Relaxed structures from a DFT study of an O vacancy near the interface of amorphous SiO2 on amorphous InGaZnO4

They can include metastable forms and reference structures, such as a clean host or a free molecule. Learned potentials proposed many of the starting structures, and made any amorphous part.

A reaction's end (Ga20HIn20O149Si35Zn20, charge +1), relaxed in r2SCAN:
245
Lattice="11 0 0 0 11 0 0 0 26.3236" pbc="T T T"
Si 9.337 10.107 0.109
O 4.764 10.308 0.062
O 7.645 9.995 0.175
O 6.737 1.917 0.408
O 9.786 0.574 0.467
O 1.565 7.494 0.512
Zn 8.85 2.168 0.612
O 4.655 3.774 0.577
Zn 0.471 5.801 0.576
Ga 6.295 0.18 0.719
O 2.17 2.529 0.723
O 2.108 10.447 0.805
In 5.422 5.824 0.925
O 9.567 6.035 1.003
O 6.672 7.488 1.148
O 10.02 9.052 1.169
In 8.661 7.588 1.909
Ga 0.927 8.744 1.89
Zn 3.016 3.901 1.965
In 1.895 1.028 2.183
O 9.058 3.249 2.192
O 1.08 4.757 2.196
O 6.065 10.815 2.482
O 4.312 5.436 2.674
Zn 4.619 9.41 2.66
O 2.709 8.481 2.821
Ga 10.702 3.64 2.86
O 10.968 7.504 3.093
O 0.737 10.275 3.135
O 6.02 2.876 3.164
O 0.479 2.054 3.348
O 3.515 10.957 3.308
O 3.163 2.566 3.437
Zn 7.873 2.506 3.485
Zn 3.673 7.022 3.729
O 8.184 8.57 3.684
Ga 5.561 4.54 3.778
Zn 7.412 10.31 3.843
O 7.022 5.66 3.912
Zn 0.819 5.934 3.887
In 5.034 1.241 3.986
Ga 2.258 9.867 4.137
O 8.573 0.839 4.234
O 5.142 8.258 4.215
O 10.366 4.565 4.492
In 10.657 0.619 4.645
Zn 6.841 7.441 4.839
In 9.984 8.194 4.809
O 2.429 6.172 4.945
Ga 2.551 2.239 5.156
O 6.169 10.928 5.258
O 1.768 0.58 5.393
O 4.774 4.606 5.446
In 8.403 4.967 5.369
O 7.31 3.163 5.577
O 2.667 9.039 5.694
O 10.587 9.862 5.788
O 4.259 1.929 5.916
O 8.613 6.98 5.871
Zn 5.035 9.369 5.915
O 0.23 7.015 6.13
In 7.936 1.226 6.344
O 10.139 1.867 6.305
O 1.856 3.589 6.255
Zn 10.866 3.67 6.285
Ga 3.155 4.977 6.269
Ga 1.95 7.539 6.492
Ga 5.64 3.494 6.704
O 6.186 7.957 6.866
In 1.984 10.503 7.242
O 9.451 4.773 7.28
O 3.183 6.44 7.412
Ga 10.018 6.623 7.507
O 4.245 10.159 7.547
O 8.123 10.477 7.485
Ga 4.5 0.982 7.646
O 6.142 1.822 7.588
Zn 10.004 9.843 7.649
O 6.544 4.909 7.658
O 3.993 3.93 7.916
Ga 7.502 8.765 7.874
Zn 5.322 6.587 8.027
O 2.748 1.277 8.228
O 1.611 8.613 8.166
Zn 10.399 1.679 8.322
O 9.219 8.113 8.299
O 8.512 2.208 8.414
Ga 2.424 3.05 8.515
O 0.317 10.982 8.476
Ga 7.959 4.021 8.557
O 0.59 3.243 8.823
O 0.387 6.125 8.78
Ga 6.859 1.425 9.35
In 2.258 6.989 9.4
O 4.366 7.616 9.476
O 6.831 9.017 9.592
O 5.056 0.701 9.668
Ga 10.77 4.669 9.693
In 4.769 9.609 9.675
Zn 4.924 4.161 9.832
O 6.675 3.244 9.903
O 8.932 4.892 9.898
Zn 0.938 9.672 9.991
O 3.2 3.068 10.297
O 6.164 5.879 10.533
O 3.354 5.625 10.62
O 2.876 10.116 10.74
O 7.693 0.635 10.802
In 8.368 9.576 10.855
O 10.312 10.308 10.877
In 3.209 1.129 10.974
O 1.365 8.023 11.112
Ga 7.887 5.805 11.169
Ga 4.73 6.75 11.258
O 9.781 2.517 11.435
O 0.451 4.973 11.408
Zn 2.306 4.268 11.535
O 8.924 7.284 11.569
Ga 10.587 0.891 11.815
In 7.745 2.575 11.756
O 1.299 1.559 11.949
O 4.773 8.472 12.053
O 5.699 2.446 12.282
In 0.149 6.901 12.39
O 7.667 4.579 12.562
Zn 10.367 3.927 12.676
In 2.709 8.934 12.701
O 7.556 9.436 12.822
O 3.613 1.099 13.084
O 4.551 5.755 13.087
O 9.954 0.054 13.423
O 2.161 6.871 13.43
Zn 8.522 7.84 13.43
Si 5.124 1.52 13.534
O 2.463 4.175 13.476
Ga 5.792 9.177 13.501
O 5.96 0.129 13.649
In 5.89 4.215 13.624
Zn 7.939 0.175 13.727
O 9.991 5.628 13.726
O 10.363 8.377 13.696
O 1.381 10.097 13.787
Si 3.103 5.633 13.912
In 1.872 2.05 13.951
O 8.236 2.072 13.992
O 10.847 2.773 14.15
Si 10.837 9.864 14.152
O 6.902 7.575 14.484
O 4.176 9.173 14.515
O 5.168 2.595 14.725
Si 9.463 2.534 14.976
Si 9.517 5.496 15.289
O 6.395 5.171 15.465
O 3.461 5.662 15.494
O 9.022 3.977 15.593
Si 7.324 6.561 15.692
O 10.361 9.984 15.715
O 2.155 1.926 15.914
Si 4.156 9.681 16.076
O 9.777 1.523 16.192
H 6.128 4.597 16.204
O 10.831 5.789 16.189
O 5.397 10.698 16.242
O 7.91 10.792 16.458
O 2.812 10.427 16.552
Si 9.522 10.995 16.654
Si 3.551 5.14 17.027
O 4.491 8.444 17.04
Si 2.491 0.94 17.112
O 4.461 3.796 17.061
O 6.81 7.087 17.131
Si 6.534 0.229 17.237
O 6.327 1.831 17.406
O 2.027 4.96 17.552
Si 0.507 5.548 17.632
Si 5.392 7.423 17.889
O 3.78 1.441 17.986
Si 4.957 2.536 17.955
O 4.434 6.123 17.982
O 1.274 0.883 18.171
O 9.923 10.752 18.188
O 0.56 7.024 18.29
O 10.569 4.562 18.506
O 6.48 10.54 18.699
Si 10.939 0.702 19.036
O 10.108 2.072 19.258
O 5.862 8.053 19.31
O 5.346 3.099 19.423
O 2.613 8.092 19.591
Si 1.155 7.395 19.732
Si 10.35 3.574 19.77
Si 5.913 9.593 19.879
O 4.372 9.926 20.264
O 3.131 4.054 20.41
O 0.309 0.054 20.457
O 0.181 8.424 20.506
O 1.321 6.036 20.576
O 0.671 3.517 20.687
Si 4.705 3.864 20.681
O 9.115 4.096 20.7
Si 3.354 8.819 20.844
O 5.3 5.362 20.871
Si 1.78 4.589 21.096
O 6.747 9.787 21.238
Si 0.639 9.749 21.335
O 4.08 7.66 21.728
O 2.217 9.597 21.689
O 4.944 3.011 22.029
Si 5.048 6.412 22.078
Si 8.826 3.973 22.289
O 6.509 6.975 22.427
O 7.525 3.063 22.544
O 1.95 4.721 22.688
O 10.862 9.845 22.725
Si 6.776 10.377 22.77
O 6.085 0.84 22.854
O 8.931 8.061 22.851
Si 6.101 2.437 23
O 10.16 3.419 23.011
O 8.569 5.427 23.019
O 8.357 10.626 23.079
Si 7.886 6.901 23.228
O 4.401 5.572 23.333
Si 9.462 9.503 23.41
O 6.117 9.378 23.833
Si 2.947 5.069 23.897
O 5.763 2.881 24.524
Si 10.581 3.441 24.581
O 2.385 6.357 24.719
O 0.755 2.357 24.816
O 2.989 3.707 24.789
O 7.609 6.942 24.837
O 9.72 9.464 24.995
O 3.009 0.935 25.127
O 2.847 9.097 25.071
O 10.92 4.935 25.17
O 9.149 3.176 25.338
Si 2.263 2.381 25.427
In 8.723 5.277 25.641
In 6.212 8.47 25.638
Si 2.769 7.587 25.706
Si 3.164 10.486 25.893
Si 5.953 3.228 26.092
O 4.324 7.3 26.189
O 6.884 4.569 26.298

A reaction's end (Ga20HIn20O149Si35Zn20, charge +1), relaxed in r2SCAN:
245
Lattice="11 0 0 0 11 0 0 0 26.3236" pbc="T T T"
Si 9.336 10.104 0.082
O 7.644 9.998 0.17
O 9.799 0.569 0.425
O 6.741 1.917 0.452
O 1.558 7.515 0.52
Zn 8.856 2.152 0.595
O 4.651 3.775 0.586
Zn 0.473 5.814 0.551
Ga 6.289 0.173 0.73
O 2.171 2.549 0.718
O 2.16 10.475 0.826
In 5.406 5.826 0.927
O 9.573 6.047 0.99
O 6.67 7.48 1.118
O 10.017 9.053 1.146
In 8.648 7.59 1.892
Ga 0.899 8.743 1.908
Zn 2.997 3.91 1.977
O 9.031 3.286 2.136
In 1.901 1.049 2.187
O 1.067 4.779 2.18
O 6.016 10.798 2.487
O 4.274 5.452 2.674
Zn 4.582 9.413 2.716
Ga 10.672 3.666 2.819
O 2.677 8.49 2.85
O 10.921 7.532 3.106
O 0.701 10.278 3.148
O 5.954 2.879 3.16
O 0.431 2.064 3.29
O 3.122 2.549 3.437
Zn 7.82 2.563 3.411
O 3.493 10.959 3.375
O 8.121 8.566 3.647
Ga 5.516 4.546 3.788
Zn 3.632 7.02 3.755
Zn 7.416 10.33 3.81
O 6.971 5.675 3.888
Zn 0.785 5.954 3.864
In 5.016 1.246 4.04
O 8.511 0.908 4.159
Ga 2.215 9.88 4.163
O 5.09 8.265 4.281
O 10.306 4.616 4.427
In 10.592 0.65 4.595
Zn 6.805 7.453 4.842
In 9.907 8.226 4.807
O 2.362 6.2 4.962
Ga 2.488 2.216 5.155
In 8.35 4.973 5.349
O 6.211 10.929 5.279
O 1.659 0.57 5.424
O 4.726 4.608 5.444
O 7.251 3.192 5.562
O 2.547 9.069 5.736
O 10.093 9.993 5.774
O 4.162 1.852 5.942
O 8.547 6.981 5.86
Zn 5.049 9.396 5.961
O 1.763 3.611 6.137
O 10.098 1.917 6.233
Zn 10.818 3.721 6.195
O 0.153 7.13 6.154
In 7.905 1.247 6.291
Ga 3.085 4.961 6.269
Ga 1.894 7.545 6.512
Ga 5.583 3.531 6.752
O 6.152 7.995 6.941
O 9.437 4.793 7.24
In 1.988 10.543 7.298
O 3.103 6.446 7.424
Ga 9.926 6.666 7.495
O 6.115 1.863 7.566
O 4.198 10.174 7.56
Ga 4.498 0.998 7.729
O 6.521 4.919 7.683
Zn 9.849 9.966 7.697
O 3.895 3.957 7.807
O 7.859 10.667 7.831
Zn 5.265 6.519 8.013
Ga 7.399 8.815 8.018
Zn 10.466 1.775 8.239
O 1.592 8.657 8.234
O 8.568 2.202 8.334
O 9.146 8.197 8.269
O 0.262 0.024 8.437
O 2.747 1.307 8.387
Ga 7.933 3.975 8.539
Ga 2.473 3.118 8.609
O 0.309 6.194 8.775
O 0.636 3.301 8.873
Ga 7.045 1.189 9.204
In 2.203 7.002 9.417
O 4.378 7.527 9.492
O 5.101 0.644 9.665
Ga 10.735 4.723 9.679
In 4.717 9.558 9.704
O 8.888 4.974 9.806
O 6.773 8.896 9.756
O 6.805 3.067 9.863
Zn 0.846 9.632 9.962
O 3.256 3.144 10.387
Zn 5.132 3.833 10.434
O 2.805 10.115 10.722
O 7.662 0.493 10.835
O 6.057 5.657 10.798
O 3.111 5.783 10.829
In 3.118 1.129 10.921
O 10.251 10.255 10.872
In 8.327 9.455 11.034
Ga 7.867 5.758 11.15
O 1.258 8.022 11.156
Ga 4.644 6.722 11.3
O 9.732 2.45 11.366
O 0.314 4.968 11.442
Zn 2.191 4.29 11.595
O 8.733 7.305 11.638
In 7.705 2.405 11.745
Ga 10.536 0.854 11.78
O 1.256 1.502 11.934
O 4.676 8.566 11.963
O 5.657 2.832 12.193
O 7.936 4.449 12.495
In 0.165 6.856 12.508
Zn 10.052 3.978 12.62
In 2.599 8.901 12.653
O 3.612 1.423 13.037
O 7.388 9.358 13.095
O 4.538 5.806 13.157
Ga 5.567 9.61 13.251
O 9.896 0.034 13.418
O 5.939 0.458 13.408
Si 5.113 1.888 13.437
O 2.408 4.22 13.529
O 2.143 6.901 13.533
Zn 8.359 7.676 13.561
O 10.264 8.385 13.639
In 6.196 4.576 13.764
O 9.97 5.677 13.837
O 1.34 10.076 13.786
In 1.796 2.124 13.929
Zn 7.892 0.109 13.97
O 8.229 2.008 14.016
Si 3.101 5.644 13.973
O 10.797 2.837 14.052
Si 10.79 9.84 14.107
O 4.169 9.325 14.431
O 7.017 6.373 14.519
O 5.357 2.902 14.662
Si 9.478 2.506 14.936
Si 9.652 5.383 15.414
O 8.98 3.911 15.592
O 3.46 5.649 15.559
O 8.178 8.253 15.699
O 10.344 9.933 15.704
O 2.23 1.763 15.844
Si 7.777 6.663 15.953
H 9.06 8.57 15.954
Si 4.286 9.674 16.032
O 9.962 1.525 16.131
O 5.49 10.757 16.126
O 0.08 5.492 16.158
O 7.981 10.948 16.377
Si 9.601 0.042 16.628
O 2.955 10.317 16.667
O 4.821 8.374 16.815
Si 2.57 0.864 17.105
O 4.516 3.812 17.108
Si 3.579 5.112 17.085
Si 6.584 0.277 17.186
O 6.764 6.552 17.199
O 6.375 1.86 17.404
O 2.099 4.814 17.679
Si 0.599 5.419 17.674
Si 5.46 7.304 17.842
O 3.842 1.431 17.959
Si 5.006 2.547 17.969
O 4.31 6.194 18.049
O 1.334 0.825 18.152
O 0.592 6.946 18.228
O 9.962 10.747 18.159
O 10.571 4.528 18.544
O 6.538 10.515 18.608
Si 10.998 0.67 19.024
O 5.968 8.033 19.203
O 10.165 2.035 19.253
O 5.37 3.034 19.47
O 2.621 8.087 19.505
Si 1.183 7.359 19.668
Si 10.359 3.531 19.799
Si 5.962 9.566 19.791
O 4.409 9.878 20.142
O 0.337 0.008 20.442
O 0.206 8.383 20.447
O 3.144 3.992 20.451
O 1.375 6.01 20.52
O 0.675 3.504 20.72
Si 4.719 3.812 20.712
O 9.101 4.026 20.704
Si 3.386 8.791 20.754
O 5.318 5.311 20.87
Si 1.798 4.573 21.101
O 6.758 9.78 21.17
Si 0.674 9.692 21.302
O 4.116 7.635 21.632
O 2.26 9.559 21.625
Si 5.064 6.393 22.048
O 4.948 2.982 22.074
Si 8.823 3.94 22.298
O 6.525 6.955 22.391
O 7.53 3.029 22.577
O 1.94 4.761 22.689
O 10.906 9.768 22.7
Si 6.811 10.347 22.714
O 6.109 0.801 22.844
O 8.95 8.024 22.829
Si 6.109 2.395 23.028
O 10.167 3.402 23.009
O 8.566 5.402 23.004
O 8.4 10.596 22.989
Si 7.89 6.879 23.212
O 4.394 5.598 23.32
Si 9.485 9.468 23.372
O 6.179 9.332 23.779
Si 2.944 5.095 23.896
O 5.767 2.821 24.555
Si 10.585 3.445 24.579
O 2.381 6.379 24.725
O 0.763 2.369 24.814
O 2.993 3.731 24.782
O 7.606 6.926 24.817
O 9.707 9.46 24.964
O 3.014 0.957 25.119
O 2.835 9.119 25.074
O 10.917 4.942 25.158
O 9.151 3.178 25.331
Si 2.27 2.402 25.425
In 8.713 5.27 25.645
In 6.213 8.473 25.615
Si 2.763 7.61 25.712
Si 3.18 10.508 25.886
Si 5.952 3.217 26.114
O 4.317 7.318 26.191
O 6.872 4.567 26.294
O 4.792 10.321 26.319

A reaction's end (Ga20HIn20O149Si35Zn20, charge +1), relaxed in r2SCAN:
245
Lattice="11 0 0 0 11 0 0 0 26.3236" pbc="T T T"
O 4.759 10.313 0.035
Si 9.318 10.102 0.118
O 7.627 9.99 0.191
O 6.719 1.911 0.399
O 9.77 0.572 0.454
O 1.55 7.493 0.513
Zn 8.836 2.168 0.593
O 4.636 3.768 0.551
Zn 0.453 5.799 0.575
Ga 6.274 0.176 0.726
O 2.151 2.531 0.712
O 2.112 10.454 0.805
In 5.402 5.814 0.918
O 9.551 6.037 0.997
O 6.657 7.474 1.138
O 10.003 9.052 1.179
In 8.639 7.584 1.909
Ga 0.91 8.735 1.902
Zn 2.995 3.897 1.963
In 1.882 1.026 2.184
O 9.039 3.248 2.176
O 1.056 4.751 2.192
O 6.038 10.802 2.488
O 4.296 5.425 2.67
Zn 4.598 9.399 2.699
O 2.696 8.475 2.834
Ga 10.679 3.634 2.86
O 10.948 7.495 3.095
O 0.722 10.271 3.13
O 5.994 2.865 3.165
O 0.451 2.045 3.34
O 3.494 10.95 3.33
O 3.133 2.56 3.433
Zn 7.851 2.504 3.464
Zn 3.651 7.007 3.739
O 8.156 8.564 3.68
Ga 5.542 4.532 3.784
O 7.005 5.647 3.913
Zn 0.798 5.922 3.888
Zn 7.392 10.305 3.856
In 5.02 1.227 3.998
O 8.544 0.845 4.229
Ga 2.229 9.864 4.153
O 5.122 8.238 4.251
O 10.347 4.551 4.5
In 10.628 0.622 4.648
In 9.95 8.185 4.805
O 2.404 6.156 4.938
Zn 6.819 7.423 4.862
Ga 2.531 2.23 5.154
O 6.152 10.91 5.276
O 1.734 0.577 5.395
In 8.387 4.963 5.381
O 4.752 4.603 5.45
O 7.279 3.171 5.583
O 2.628 9.025 5.709
O 10.576 9.854 5.77
O 4.234 1.911 5.906
O 8.573 6.979 5.869
Zn 5.019 9.331 5.953
O 0.18 7.01 6.131
In 7.906 1.245 6.347
O 10.099 1.87 6.312
O 1.846 3.57 6.283
Zn 10.847 3.668 6.309
Ga 3.139 4.99 6.283
Ga 1.889 7.534 6.507
Ga 5.626 3.521 6.722
O 6.189 7.949 6.933
In 1.959 10.498 7.248
O 9.436 4.785 7.299
O 3.005 6.396 7.448
Ga 9.999 6.629 7.532
O 8.152 10.507 7.469
Ga 4.479 0.982 7.631
O 6.112 1.84 7.6
Zn 10.02 9.835 7.635
O 4.23 10.157 7.555
O 6.575 4.919 7.662
O 3.986 3.906 7.904
Ga 7.506 8.824 7.863
O 2.724 1.265 8.208
O 1.565 8.627 8.192
Zn 10.346 1.67 8.335
Zn 5.646 6.605 8.337
O 9.202 8.13 8.3
O 8.471 2.23 8.446
Ga 2.373 3.038 8.446
O 0.29 10.996 8.487
Ga 7.955 4.036 8.585
O 0.545 3.248 8.787
O 0.341 6.158 8.831
Ga 6.793 1.487 9.383
In 2.273 6.968 9.399
O 4.348 7.624 9.49
O 6.821 9.088 9.578
O 5.015 0.719 9.679
Ga 10.765 4.665 9.698
In 4.742 9.618 9.681
Zn 4.814 4.103 9.814
O 6.602 3.307 9.929
O 8.931 4.859 9.949
Zn 0.914 9.641 9.982
O 3.106 3.036 10.256
O 6.283 6.103 10.421
O 3.453 5.563 10.588
O 2.846 10.099 10.733
O 7.661 0.719 10.816
In 8.338 9.693 10.83
O 10.313 10.308 10.911
In 3.145 1.113 10.952
O 1.382 7.996 11.115
Ga 7.919 5.829 11.21
Ga 4.775 6.736 11.282
O 0.483 4.959 11.401
O 9.773 2.497 11.491
Zn 2.334 4.265 11.531
O 9.002 7.269 11.626
In 7.737 2.654 11.789
Ga 10.586 0.875 11.873
O 1.286 1.56 11.998
O 4.781 8.475 12.057
O 5.726 2.469 12.368
In 0.116 6.898 12.352
O 7.598 4.63 12.587
Zn 10.499 3.861 12.688
In 2.72 8.921 12.704
O 7.571 9.498 12.775
O 3.618 1.039 13.038
O 4.562 5.736 13.063
O 2.144 6.853 13.438
Zn 8.525 7.938 13.425
O 9.937 0.017 13.471
Si 5.104 1.491 13.546
O 2.471 4.161 13.468
Ga 5.805 9.169 13.517
O 5.965 0.117 13.694
O 10.057 5.561 13.734
Zn 7.929 0.222 13.771
In 5.893 4.182 13.831
O 10.393 8.316 13.819
O 1.375 10.074 13.79
Si 3.12 5.625 13.885
In 1.941 2.029 13.988
O 8.263 2.124 14.068
O 10.896 2.734 14.194
Si 10.845 9.845 14.196
O 6.875 7.709 14.447
O 4.155 9.16 14.511
O 5.025 2.515 14.77
Si 9.517 2.539 15.034
Si 9.353 5.509 15.193
O 6.38 5.216 15.48
O 3.453 5.661 15.472
Si 7.169 6.578 15.611
O 9.166 3.998 15.703
O 10.401 9.974 15.77
H 0.131 6.845 15.876
O 2.1 1.896 15.965
Si 4.137 9.643 16.078
O 9.809 1.516 16.244
O 10.799 5.983 16.191
O 5.412 10.61 16.267
O 7.926 10.791 16.45
O 2.796 10.405 16.539
Si 9.532 10.988 16.685
Si 3.598 5.129 16.996
O 4.398 8.393 17.05
Si 2.493 0.903 17.141
O 4.302 3.705 17.071
O 6.81 7.223 17.058
Si 6.538 0.203 17.235
O 6.313 1.801 17.381
O 2.029 5.041 17.515
Si 0.542 5.585 17.711
Si 4.942 2.507 17.93
Si 5.397 7.421 17.859
O 3.803 1.362 18.002
O 4.494 6.078 17.963
O 1.293 0.824 18.225
O 9.914 10.738 18.226
O 0.54 7.086 18.291
O 10.548 4.58 18.453
O 6.52 10.529 18.706
Si 10.936 0.693 19.06
O 10.119 2.084 19.224
O 5.849 8.047 19.293
O 5.344 3.094 19.393
O 2.611 8.132 19.584
Si 10.338 3.581 19.742
Si 1.161 7.442 19.744
Si 5.932 9.581 19.871
O 4.396 9.938 20.267
O 3.132 4.055 20.396
O 0.265 0.08 20.509
O 1.322 6.038 20.505
O 0.185 8.447 20.531
O 0.669 3.546 20.639
Si 4.712 3.859 20.651
O 9.113 4.109 20.671
Si 3.366 8.845 20.842
O 5.296 5.361 20.857
Si 1.786 4.602 21.071
O 6.764 9.764 21.235
Si 0.642 9.773 21.369
O 4.064 7.66 21.713
O 2.228 9.63 21.684
O 4.947 3.007 22.003
Si 5.037 6.412 22.062
Si 8.819 3.981 22.265
O 6.494 6.981 22.416
O 7.526 3.061 22.514
O 1.93 4.76 22.66
O 6.094 0.835 22.83
O 8.925 8.061 22.845
O 10.881 9.828 22.768
Si 6.788 10.373 22.759
Si 6.102 2.433 22.977
O 10.156 3.431 22.987
O 8.556 5.433 22.987
O 8.371 10.629 23.066
Si 7.873 6.904 23.216
O 4.384 5.573 23.316
Si 9.459 9.495 23.42
O 6.134 9.379 23.829
Si 2.929 5.078 23.882
O 5.765 2.878 24.502
Si 10.564 3.446 24.565
O 2.37 6.361 24.712
O 0.735 2.36 24.803
O 2.963 3.707 24.76
O 7.595 6.934 24.823
O 9.689 9.444 25.007
O 2.991 0.938 25.114
O 2.83 9.099 25.068
O 10.901 4.937 25.161
O 9.128 3.176 25.313
Si 2.243 2.383 25.416
In 8.705 5.276 25.639
In 6.199 8.47 25.636
Si 2.754 7.59 25.704
Si 3.155 10.491 25.885
Si 5.939 3.222 26.074
O 4.309 7.299 26.183
O 6.869 4.562 26.291

A reaction's end (Ga20HIn20O149Si35Zn20, charge +1), relaxed in r2SCAN:
245
Lattice="11 0 0 0 11 0 0 0 26.3236" pbc="T T T"
Si 9.326 10.093 0.119
O 4.747 10.292 0.079
O 7.633 9.98 0.183
O 6.725 1.9 0.409
O 9.776 0.561 0.472
O 1.554 7.48 0.516
Zn 8.84 2.155 0.605
O 4.646 3.76 0.573
Zn 0.461 5.788 0.575
Ga 6.282 0.164 0.727
O 2.158 2.512 0.723
O 2.089 10.43 0.807
In 5.414 5.806 0.93
O 9.558 6.023 1.003
O 6.66 7.472 1.156
O 10.007 9.041 1.181
In 8.648 7.572 1.912
Ga 0.916 8.735 1.89
Zn 3.005 3.887 1.962
In 1.881 1.013 2.185
O 9.048 3.241 2.184
O 1.068 4.743 2.194
O 6.052 10.799 2.492
O 4.303 5.42 2.677
Zn 4.604 9.394 2.671
O 2.7 8.469 2.827
Ga 10.689 3.63 2.861
O 10.956 7.491 3.091
O 0.724 10.264 3.135
O 6.005 2.861 3.167
O 0.464 2.044 3.348
O 3.5 10.942 3.315
O 3.146 2.552 3.43
Zn 7.859 2.495 3.466
Zn 3.659 7.005 3.733
O 8.164 8.555 3.685
Ga 5.551 4.526 3.784
O 7.013 5.646 3.913
Zn 0.809 5.922 3.881
Zn 7.396 10.295 3.857
In 5.024 1.22 3.989
Ga 2.239 9.853 4.143
O 8.552 0.834 4.229
O 5.128 8.24 4.234
O 10.357 4.551 4.499
In 10.635 0.616 4.646
In 9.963 8.186 4.799
O 2.413 6.156 4.937
Zn 6.823 7.42 4.856
Ga 2.536 2.227 5.146
O 6.156 10.907 5.275
O 1.745 0.572 5.387
O 4.76 4.601 5.449
In 8.397 4.96 5.373
O 7.288 3.169 5.583
O 2.64 9.021 5.702
O 10.585 9.851 5.775
O 4.24 1.909 5.898
O 8.59 6.977 5.875
Zn 5.015 9.328 5.935
O 0.191 7.012 6.124
In 7.911 1.238 6.34
O 10.106 1.867 6.305
O 1.855 3.568 6.274
Zn 10.858 3.663 6.301
Ga 3.146 4.986 6.277
Ga 1.902 7.529 6.5
Ga 5.632 3.516 6.716
O 6.187 7.937 6.909
In 1.959 10.495 7.235
O 9.443 4.779 7.293
O 3.022 6.393 7.444
Ga 9.996 6.633 7.513
O 4.235 10.153 7.544
O 8.151 10.501 7.466
Ga 4.48 0.978 7.613
O 6.115 1.832 7.591
Zn 10.019 9.835 7.635
O 6.58 4.917 7.655
Ga 7.503 8.813 7.838
O 3.993 3.901 7.901
O 2.728 1.259 8.197
O 1.581 8.627 8.187
Zn 10.353 1.669 8.326
Zn 5.637 6.6 8.322
O 9.199 8.13 8.301
O 8.474 2.217 8.433
Ga 2.382 3.031 8.44
O 0.296 10.994 8.48
Ga 7.964 4.026 8.564
O 0.553 3.246 8.768
O 0.345 6.165 8.809
Ga 6.793 1.474 9.368
In 2.28 6.959 9.39
O 4.351 7.621 9.487
O 6.809 9.073 9.55
O 5.015 0.715 9.674
Ga 10.774 4.669 9.667
In 4.733 9.618 9.662
Zn 4.822 4.099 9.81
O 6.609 3.298 9.91
O 8.94 4.84 9.934
Zn 0.927 9.634 9.965
O 3.111 3.034 10.252
O 6.279 6.093 10.414
O 3.466 5.56 10.591
O 2.847 10.105 10.735
O 7.658 0.702 10.803
In 8.346 9.675 10.773
O 10.316 10.289 10.886
In 3.157 1.115 10.96
O 1.392 7.99 11.098
Ga 7.924 5.819 11.181
Ga 4.779 6.736 11.281
O 9.773 2.469 11.44
O 0.5 4.955 11.367
Zn 2.35 4.267 11.531
O 9.008 7.251 11.591
Ga 10.594 0.857 11.843
In 7.737 2.652 11.752
O 1.284 1.565 11.994
O 4.765 8.475 12.053
O 5.721 2.476 12.339
In 0.144 6.893 12.346
Zn 10.516 3.824 12.615
O 7.616 4.623 12.561
In 2.707 8.91 12.701
O 7.535 9.49 12.715
O 3.617 1.071 13.056
O 4.59 5.734 13.088
O 9.937 0.021 13.442
O 2.18 6.849 13.409
Zn 8.518 7.95 13.355
Si 5.113 1.52 13.537
O 2.476 4.167 13.467
Ga 5.771 9.223 13.481
O 5.961 0.133 13.685
Zn 7.933 0.209 13.663
O 10.11 5.538 13.685
O 10.364 8.334 13.739
In 5.942 4.193 13.818
O 1.365 10.07 13.772
Si 3.135 5.623 13.902
In 1.924 2.048 13.985
O 8.233 2.099 14.002
O 10.865 2.74 14.168
Si 10.832 9.835 14.173
O 6.868 7.745 14.415
O 4.157 9.162 14.523
O 5.085 2.543 14.763
Si 9.473 2.51 14.983
Si 9.787 5.362 15.236
O 6.485 5.235 15.475
O 3.472 5.65 15.49
O 9.089 3.98 15.614
H 8.669 6.472 15.628
Si 6.943 6.705 15.637
O 10.373 9.968 15.736
O 2.119 2.027 15.962
Si 4.096 9.688 16.079
O 9.758 1.5 16.201
O 0.012 5.741 16.171
O 5.417 10.586 16.288
O 2.779 10.524 16.458
O 7.919 10.742 16.512
Si 9.524 10.972 16.677
Si 3.601 5.109 17.021
Si 2.494 1 17.119
O 4.423 3.745 17.065
O 6.647 7.367 17.051
O 4.239 8.461 17.113
Si 6.535 0.186 17.267
O 6.338 1.788 17.394
O 2.092 4.949 17.607
Si 0.589 5.53 17.674
Si 4.985 2.525 17.942
Si 5.249 7.501 17.918
O 3.811 1.414 17.989
O 4.458 6.106 17.983
O 1.293 0.91 18.194
O 9.956 10.743 18.206
O 0.587 7.022 18.297
O 10.596 4.561 18.502
O 6.467 10.545 18.752
Si 10.957 0.708 19.05
O 10.11 2.072 19.264
O 5.767 8.08 19.337
O 5.369 3.091 19.417
O 2.621 8.107 19.629
Si 1.167 7.399 19.748
Si 10.356 3.574 19.771
Si 5.882 9.611 19.927
O 3.136 4.031 20.405
O 4.355 9.959 20.351
O 0.329 0.056 20.47
O 0.18 8.421 20.514
O 1.336 6.029 20.574
O 0.675 3.515 20.689
Si 4.714 3.853 20.668
O 9.121 4.103 20.696
O 5.285 5.361 20.876
Si 3.346 8.825 20.9
Si 1.794 4.578 21.094
O 6.745 9.767 21.272
Si 0.628 9.746 21.352
O 2.195 9.58 21.743
O 4.068 7.653 21.769
O 4.95 3.007 22.023
Si 5.04 6.4 22.093
Si 8.826 3.967 22.284
O 6.503 6.967 22.432
O 7.528 3.051 22.534
O 1.96 4.714 22.686
O 10.83 9.852 22.728
Si 6.757 10.369 22.798
O 6.073 0.834 22.862
O 8.918 8.054 22.862
Si 6.101 2.432 22.997
O 10.159 3.411 23.006
O 8.564 5.418 23.02
O 8.334 10.618 23.125
Si 7.877 6.888 23.235
O 4.406 5.556 23.352
Si 9.444 9.493 23.429
Si 2.949 5.051 23.904
O 6.083 9.373 23.855
O 5.768 2.881 24.521
Si 10.574 3.427 24.578
O 2.38 6.335 24.73
O 0.745 2.341 24.815
O 2.982 3.685 24.788
O 7.597 6.925 24.843
O 9.718 9.443 25.011
O 2.998 0.915 25.131
O 2.838 9.078 25.077
O 10.911 4.92 25.172
O 9.138 3.161 25.33
Si 2.252 2.362 25.428
In 8.714 5.26 25.643
In 6.198 8.452 25.649
Si 2.76 7.569 25.712
Si 3.15 10.467 25.9
Si 5.947 3.215 26.093
O 4.314 7.284 26.199
O 6.88 4.551 26.313
